Relaxed structures: Pna21 MgSiN2(010) on I4/mmm Li2CN2(101)

2 cells of MgSiN2(010) on 3 of Li2CN2(101), with [101] along [1-3-1]; the film is strained by +3.6% and −5.0% in the plane and +0.4% along its normal. The learned potential PET-MAD placed the film on the substrate, for up to three pairs of terminations. DFT then relaxed up to 6 Å on each side of the interface, with the rest of the substrate held and the rest of the film rigid, and the same atoms of each slab alone.

The interface (18 C, 36 Li, 24 Mg, 84 N and 24 Si atoms), relaxed in r2SCAN+rVV10:
186
Lattice="5.4528 4.7268 0 -5.4528 4.7268 0 0 0 51.2" pbc="T T F"
Li -1.818 4.276 6.577
Li 1.818 4.276 6.577
Li 0 9.003 6.577
N -3.633 3.525 6.868
N 0.003 3.525 6.868
N 3.638 3.525 6.868
C 0.001 2.38 7.295
C -1.817 7.107 7.295
C 1.818 7.107 7.295
N 0 1.228 7.729
N -1.818 5.955 7.729
N 1.818 5.955 7.729
Li -3.634 5.126 8.13
Li 0.001 5.126 8.13
Li 3.636 5.126 8.13
Li -0.003 1.141 9.791
Li -1.82 5.868 9.791
Li 1.815 5.868 9.791
N -3.637 4.996 10.182
N -0.001 4.996 10.182
N 3.634 4.997 10.182
C -3.636 3.862 10.643
C -0.001 3.862 10.643
C 3.634 3.862 10.643
N 0 2.727 11.104
N -1.818 7.453 11.104
N 1.818 7.453 11.104
Li -1.818 1.848 11.47
Li 1.818 1.848 11.47
Li 0 6.575 11.47
Li 0 2.547 13.148
Li -1.818 7.274 13.148
Li 1.818 7.274 13.148
N -1.818 1.669 13.513
N 1.818 1.669 13.513
N 0 6.396 13.513
C -3.635 5.26 13.986
C 0 5.26 13.986
C 3.635 5.26 13.986
N -3.635 4.124 14.46
N 0 4.124 14.46
N 3.635 4.124 14.46
Li -1.818 3.246 14.825
Li 1.818 3.246 14.825
Li 0 7.973 14.825
Li -3.635 3.945 16.503
Li 0 3.945 16.503
Li 3.635 3.945 16.503
N -1.818 3.067 16.869
N 1.818 3.067 16.869
N 0 7.794 16.869
C -1.818 1.931 17.342
C 1.818 1.931 17.342
C 0 6.658 17.342
N -3.635 5.522 17.815
N 0 5.522 17.815
N 3.635 5.522 17.815
Li -1.818 4.644 18.181
Li 1.818 4.644 18.181
Li 0 9.371 18.181
Li -3.635 5.343 19.859
Li 0 5.343 19.859
Li 3.635 5.343 19.859
N -1.813 4.439 20.187
N 1.813 4.416 20.169
N 0.002 9.239 20.315
C -1.871 3.311 20.663
C 1.874 3.301 20.675
C -0.001 8.067 20.714
N -0.004 6.909 21.105
N -1.919 2.196 21.184
N 1.923 2.197 21.22
Li 1.728 5.952 21.54
Li -0.004 1.427 21.592
Li -1.72 5.961 21.584
Li -1.893 2.976 23.071
Li 1.842 2.967 23.099
N 1.673 4.932 23.474
N -1.688 4.985 23.595
N -0.044 2.152 23.681
C 1.802 6.067 23.907
C -1.936 6.073 24.1
Li -0.001 4.08 24.323
N 1.96 7.211 24.344
C -0.158 1.209 24.432
N -2.216 7.165 24.605
Li -3.305 4.368 24.695
Li -0.176 7.564 24.913
Li 3.115 4.424 24.999
N 5.157 4.928 25.146
Mg 2.313 2.154 26.597
N -3.328 4.811 26.571
N 2.132 4.987 26.589
Mg 2.207 7.091 26.623
Si -4.968 4.515 26.795
N 0.169 7.564 26.849
N 0.289 2.854 26.856
Si 0.679 4.447 27.112
N -0.31 0.49 28.123
N -0.333 5.21 28.191
Si -0.418 2.188 28.303
Mg -2.276 4.624 28.279
Mg 3.224 4.658 28.288
Si -0.424 6.935 28.313
N -2.125 2.565 28.503
N -2.145 7.293 28.499
N 0.588 2.584 29.72
N 0.592 7.313 29.721
Si 2.315 2.182 29.905
Si 2.321 6.913 29.903
Mg -4.998 4.67 29.956
Mg 0.451 4.668 30.02
N -3.035 5.204 30.114
N 2.42 5.205 30.111
N -2.489 2.84 31.364
N 2.962 2.842 31.362
Mg -0.518 2.297 31.519
Mg -0.517 7.036 31.517
Si -2.387 4.548 31.559
Si 3.07 4.549 31.56
N -0.656 4.939 31.746
N 4.796 4.939 31.746
N -3.383 4.94 32.973
N 2.07 4.94 32.973
Mg 2.211 2.3 33.194
Si -5.113 4.553 33.158
Si 0.34 4.553 33.158
Mg 2.21 7.027 33.194
N 0.233 2.847 33.35
N 0.233 7.574 33.35
N -0.317 0.485 34.603
N -0.317 5.212 34.603
Si -0.415 2.19 34.798
Mg -2.287 4.662 34.766
Mg 3.166 4.662 34.766
Si -0.415 6.917 34.798
N -2.139 2.584 34.99
N -2.139 7.311 34.99
N 0.588 2.584 36.204
N 0.588 7.311 36.204
Si 2.311 2.19 36.396
Mg -5.013 4.662 36.426
Mg 0.44 4.662 36.426
Si 2.311 6.917 36.396
N -3.044 5.212 36.588
N 2.409 5.212 36.588
N -2.493 2.847 37.844
N 2.96 2.847 37.844
Mg -0.516 2.299 37.998
Si -2.387 4.553 38.034
Si 3.066 4.553 38.034
Mg -0.516 7.026 37.998
N -0.656 4.939 38.22
N 4.796 4.939 38.22
N -3.383 4.94 39.447
N 2.07 4.94 39.447
Si -5.113 4.553 39.631
Si 0.34 4.553 39.631
Mg 2.211 2.3 39.668
Mg 2.21 7.027 39.668
N 0.24 2.846 39.825
N 0.24 7.572 39.825
N -0.302 0.481 41.08
N -0.302 5.208 41.08
Mg -2.274 4.673 41.188
Mg 3.179 4.673 41.188
Si -0.405 2.186 41.278
Si -0.405 6.913 41.278
N -2.136 2.583 41.454
N -2.136 7.31 41.454
N 0.592 2.57 42.685
N 0.592 7.297 42.685
Si 2.308 2.205 42.869
Mg -4.973 4.653 42.928
Mg 0.48 4.653 42.928
Si 2.308 6.932 42.869
N -3.048 5.221 43.024
N 2.405 5.221 43.024
Si -2.087 4.459 44.166
Si 3.366 4.459 44.166
N -2.486 2.853 44.314
N 2.967 2.853 44.314
Mg -0.501 2.263 44.538
Mg -0.501 6.989 44.538
N -0.598 4.936 44.643
N 4.855 4.936 44.643

The strained slab of Pna21 MgSiN2(010) alone (24 Mg, 48 N and 24 Si atoms), relaxed in r2SCAN+rVV10:
96
Lattice="5.4528 4.7268 0 -5.4528 4.7268 0 0 0 32" pbc="T T F"
N -3.321 4.925 6.944
N 2.132 4.924 6.944
Mg 2.232 2.253 7.05
Mg 2.232 6.979 7.051
N 0.245 2.838 7.277
N 0.246 7.565 7.277
Si -4.813 4.445 7.42
Si 0.639 4.444 7.42
N -0.324 0.481 8.562
N -0.324 5.208 8.562
Si -0.421 2.194 8.72
Mg -2.251 4.64 8.659
Mg 3.202 4.64 8.659
Si -0.42 6.921 8.72
N -2.137 2.563 8.905
N -2.137 7.29 8.905
N 0.587 2.573 10.137
N 0.587 7.3 10.138
Si 2.318 2.175 10.312
Si 2.318 6.902 10.312
Mg -5 4.662 10.4
Mg 0.453 4.662 10.4
N -3.029 5.194 10.51
N 2.424 5.194 10.51
N -2.489 2.832 11.768
N 2.964 2.832 11.768
Mg -0.519 2.293 11.928
Mg -0.519 7.02 11.928
Si -2.385 4.54 11.961
Si 3.068 4.54 11.961
N -0.656 4.931 12.15
N 4.796 4.931 12.15
N -3.383 4.932 13.377
N 2.07 4.932 13.377
Mg 2.21 2.291 13.598
Si -5.113 4.544 13.562
Si 0.34 4.544 13.562
Mg 2.21 7.018 13.598
N 0.233 2.838 13.754
N 0.233 7.565 13.754
N -0.317 0.477 15.008
N -0.317 5.204 15.008
Si -0.415 2.182 15.202
Mg -2.287 4.654 15.171
Mg 3.166 4.654 15.171
Si -0.415 6.908 15.202
N -2.139 2.575 15.394
N -2.139 7.302 15.394
N 0.588 2.575 16.608
N 0.588 7.302 16.608
Si 2.311 2.181 16.8
Mg -5.013 4.653 16.83
Mg 0.44 4.653 16.83
Si 2.311 6.908 16.8
N -3.044 5.203 16.992
N 2.409 5.203 16.992
N -2.493 2.838 18.248
N 2.96 2.838 18.248
Mg -0.516 2.291 18.403
Si -2.387 4.544 18.438
Si 3.066 4.544 18.438
Mg -0.516 7.017 18.403
N -0.656 4.931 18.624
N 4.796 4.931 18.624
N -3.383 4.932 19.851
N 2.07 4.932 19.851
Si -5.113 4.544 20.035
Si 0.34 4.544 20.035
Mg 2.21 2.291 20.072
Mg 2.21 7.018 20.072
N 0.239 2.837 20.229
N 0.24 7.564 20.229
N -0.302 0.472 21.484
N -0.302 5.199 21.484
Mg -2.274 4.664 21.592
Mg 3.179 4.664 21.592
Si -0.405 2.178 21.682
Si -0.405 6.905 21.682
N -2.136 2.574 21.858
N -2.136 7.301 21.858
N 0.592 2.562 23.089
N 0.592 7.288 23.089
Si 2.308 2.197 23.273
Mg -4.973 4.644 23.332
Mg 0.48 4.644 23.332
Si 2.308 6.923 23.273
N -3.048 5.213 23.429
N 2.405 5.213 23.429
Si -2.087 4.45 24.57
Si 3.366 4.45 24.57
N -2.486 2.844 24.718
N 2.967 2.844 24.718
Mg -0.501 2.254 24.942
Mg -0.501 6.981 24.942
N -0.598 4.928 25.047
N 4.855 4.928 25.047

The interface (18 C, 36 Li, 24 Mg, 84 N and 24 Si atoms), relaxed in r2SCAN+rVV10:
186
Lattice="5.4528 4.7268 0 -5.4528 4.7268 0 0 0 51.84" pbc="T T F"
Li -1.818 4.276 6.725
Li 1.818 4.276 6.725
Li 0 9.003 6.725
N -3.633 3.525 7.017
N 0.003 3.525 7.017
N 3.638 3.525 7.017
C 0.001 2.38 7.444
C -1.817 7.107 7.444
C 1.818 7.107 7.444
N 0 1.228 7.878
N -1.818 5.955 7.878
N 1.818 5.955 7.878
Li -3.634 5.126 8.279
Li 0.001 5.126 8.279
Li 3.636 5.126 8.279
Li -0.003 1.141 9.94
Li -1.82 5.868 9.94
Li 1.815 5.868 9.94
N -3.637 4.996 10.331
N -0.001 4.996 10.331
N 3.634 4.997 10.331
C -3.636 3.862 10.792
C -0.001 3.862 10.792
C 3.634 3.862 10.792
N 0 2.727 11.252
N -1.818 7.453 11.252
N 1.818 7.453 11.252
Li -1.818 1.848 11.618
Li 1.818 1.848 11.618
Li 0 6.575 11.618
Li 0 2.547 13.296
Li -1.818 7.274 13.296
Li 1.818 7.274 13.296
N -1.818 1.669 13.662
N 1.818 1.669 13.662
N 0 6.396 13.662
C -3.635 5.26 14.135
C 0 5.26 14.135
C 3.635 5.26 14.135
N -3.635 4.124 14.608
N 0 4.124 14.608
N 3.635 4.124 14.608
Li -1.818 3.246 14.974
Li 1.818 3.246 14.974
Li 0 7.973 14.974
Li -3.635 3.945 16.652
Li 0 3.945 16.652
Li 3.635 3.945 16.652
N -1.818 3.067 17.018
N 1.818 3.067 17.018
N 0 7.794 17.018
C -1.818 1.931 17.491
C 1.818 1.931 17.491
C 0 6.658 17.491
N -3.635 5.522 17.964
N 0 5.522 17.964
N 3.635 5.522 17.964
Li -1.818 4.644 18.33
Li 1.818 4.644 18.33
Li 0 9.371 18.33
Li -3.635 5.343 20.008
Li 0 5.343 20.008
Li 3.635 5.343 20.008
N -1.824 4.458 20.38
N 1.826 4.466 20.38
N -0.003 9.235 20.377
C 0.006 8.074 20.774
C -1.842 3.338 20.885
C 1.831 3.338 20.864
N 0.015 6.912 21.169
N -1.855 2.22 21.395
N 1.833 2.212 21.357
Li -0.019 1.402 21.741
Li 1.834 6.042 21.692
Li -1.82 6.057 21.653
Li 0.015 6.821 23.127
Li 1.913 2.245 23.44
Li -1.964 2.304 23.574
N -1.748 5.964 23.734
N 1.697 5.956 23.827
N -0.095 8.656 23.758
C -0.045 0.41 23.875
N 0.007 1.649 23.929
C -2.114 4.936 24.298
C 1.98 4.915 24.397
Li -1.414 7.684 24.795
N -2.469 3.898 24.852
N 2.242 3.841 24.962
Li 1.146 7.855 25.084
Li 0.281 3.166 25.162
N -0.324 7.939 26.7
Mg -2.193 3.892 26.927
Mg 3.079 3.905 26.936
N -0.252 3.297 26.972
Si -0.542 1.763 27.443
N -2.137 5.876 27.392
N 3.344 5.883 27.385
Si -0.575 6.461 27.38
N 0.601 1.134 28.544
N 0.59 5.951 28.534
Mg 0.444 8.56 28.614
Mg 0.465 3.907 28.744
Si -3.139 6.318 28.725
Si 2.329 6.346 28.712
N -3.032 3.323 28.855
N 2.414 3.304 28.875
N -2.503 5.671 30.189
N 2.935 5.671 30.175
Mg -0.533 1.454 30.345
Si -2.397 3.958 30.33
Si 3.059 3.958 30.334
Mg -0.539 6.221 30.354
N -0.662 3.558 30.525
N -0.659 8.302 30.51
N -3.391 3.552 31.746
N 2.063 3.557 31.751
Si 0.335 3.945 31.939
Si 0.338 8.672 31.933
Mg -3.254 6.204 31.997
Mg 2.2 6.202 31.995
N 0.232 0.927 32.137
N 0.232 5.654 32.137
N -0.319 3.288 33.391
N -0.319 8.015 33.391
Si -0.416 1.583 33.585
Mg -2.289 3.838 33.554
Mg 3.164 3.838 33.554
Si -0.417 6.31 33.585
N -2.14 5.917 33.777
N 3.312 5.917 33.777
N 0.586 1.19 34.991
N 0.586 5.917 34.991
Mg 0.438 3.839 35.213
Si -3.143 6.311 35.183
Si 2.31 6.311 35.183
Mg 0.438 8.566 35.213
N -3.046 3.289 35.376
N 2.407 3.289 35.376
N -2.495 5.654 36.631
N 2.958 5.654 36.631
Mg -0.518 1.474 36.786
Si -2.389 3.948 36.822
Si 3.064 3.948 36.822
Mg -0.518 6.201 36.786
N -0.658 3.561 37.007
N -0.658 8.288 37.007
N -3.384 3.56 38.234
N 2.068 3.56 38.234
Si 0.338 3.948 38.419
Si 0.338 8.674 38.419
Mg -3.244 6.201 38.455
Mg 2.209 6.201 38.455
N 0.232 0.927 38.61
N 0.232 5.654 38.61
N -0.319 3.288 39.864
N -0.319 8.015 39.864
Mg -2.289 3.838 40.027
Mg 3.164 3.838 40.027
Si -0.416 1.583 40.059
Si -0.417 6.31 40.059
N -2.142 5.92 40.254
N 3.311 5.92 40.254
N 0.58 1.2 41.474
N 0.58 5.927 41.474
Mg 0.448 3.835 41.657
Si -3.142 6.315 41.663
Si 2.311 6.315 41.663
Mg 0.448 8.562 41.657
N -3.029 3.298 41.835
N 2.424 3.298 41.835
N -2.498 5.662 43.121
N 2.955 5.662 43.121
Mg -0.539 1.504 43.312
Si -2.395 3.956 43.294
Si 3.058 3.956 43.294
Mg -0.539 6.231 43.312
N -0.673 3.542 43.471
N -0.673 8.269 43.471
N -3.401 3.516 44.647
N 2.052 3.516 44.647
Si 0.469 4.129 44.613
Si 0.469 8.856 44.613
Mg -3.318 6.238 44.952
Mg 2.135 6.238 44.952
N 0.218 0.931 45.122
N 0.218 5.658 45.122

The strained slab of Pna21 MgSiN2(010) alone (24 Mg, 48 N and 24 Si atoms), relaxed in r2SCAN+rVV10:
96
Lattice="5.4528 4.7268 0 -5.4528 4.7268 0 0 0 32" pbc="T T F"
N -0.31 3.293 6.865
N -0.31 8.02 6.865
Mg -2.226 3.876 7.047
Mg 3.227 3.876 7.047
Si -0.556 1.763 7.378
N -2.14 5.877 7.355
N 3.313 5.877 7.355
Si -0.556 6.49 7.378
N 0.587 1.176 8.527
N 0.587 5.902 8.527
Mg 0.45 3.865 8.675
Si -3.144 6.318 8.707
Si 2.308 6.319 8.708
Mg 0.45 8.592 8.675
N -3.044 3.299 8.881
N 2.409 3.299 8.881
N -2.511 5.661 10.17
N 2.942 5.662 10.17
Mg -0.535 1.47 10.337
Si -2.394 3.95 10.339
Si 3.059 3.95 10.339
Mg -0.535 6.197 10.337
N -0.662 3.561 10.52
N -0.662 8.288 10.52
N -3.391 3.551 11.752
N 2.062 3.551 11.752
Si 0.335 3.942 11.934
Si 0.335 8.669 11.934
Mg -3.253 6.198 11.989
Mg 2.199 6.198 11.989
N 0.231 0.923 12.133
N 0.231 5.65 12.133
N -0.32 3.285 13.387
N -0.32 8.012 13.387
Mg -2.29 3.835 13.55
Mg 3.163 3.835 13.55
Si -0.417 1.58 13.581
Si -0.417 6.307 13.581
N -2.141 5.913 13.773
N 3.312 5.913 13.773
N 0.585 1.187 14.987
N 0.585 5.913 14.987
Mg 0.437 3.836 15.209
Si -3.144 6.307 15.179
Si 2.309 6.307 15.179
Mg 0.437 8.562 15.209
N -3.046 3.285 15.372
N 2.406 3.285 15.372
N -2.495 5.651 16.627
N 2.957 5.651 16.627
Mg -0.519 1.471 16.782
Si -2.389 3.945 16.818
Si 3.063 3.945 16.818
Mg -0.519 6.198 16.782
N -0.659 3.558 17.003
N -0.659 8.285 17.003
N -3.385 3.557 18.23
N 2.068 3.557 18.23
Si 0.337 3.944 18.415
Si 0.337 8.671 18.415
Mg -3.245 6.198 18.451
Mg 2.208 6.198 18.451
N 0.231 0.923 18.607
N 0.231 5.65 18.607
N -0.32 3.285 19.86
N -0.32 8.012 19.86
Mg -2.29 3.835 20.023
Mg 3.163 3.835 20.023
Si -0.417 1.58 20.055
Si -0.417 6.307 20.055
N -2.143 5.917 20.25
N 3.31 5.917 20.25
N 0.579 1.197 21.47
N 0.579 5.924 21.47
Mg 0.447 3.832 21.653
Si -3.143 6.312 21.659
Si 2.31 6.312 21.659
Mg 0.447 8.559 21.653
N -3.03 3.295 21.831
N 2.423 3.295 21.831
N -2.498 5.659 23.117
N 2.954 5.659 23.117
Mg -0.54 1.5 23.308
Si -2.396 3.953 23.29
Si 3.057 3.953 23.29
Mg -0.54 6.227 23.308
N -0.674 3.539 23.467
N -0.674 8.266 23.467
N -3.402 3.513 24.643
N 2.051 3.513 24.643
Si 0.469 4.126 24.609
Si 0.468 8.852 24.609
Mg -3.318 6.235 24.948
Mg 2.134 6.235 24.948
N 0.217 0.928 25.118
N 0.217 5.655 25.118
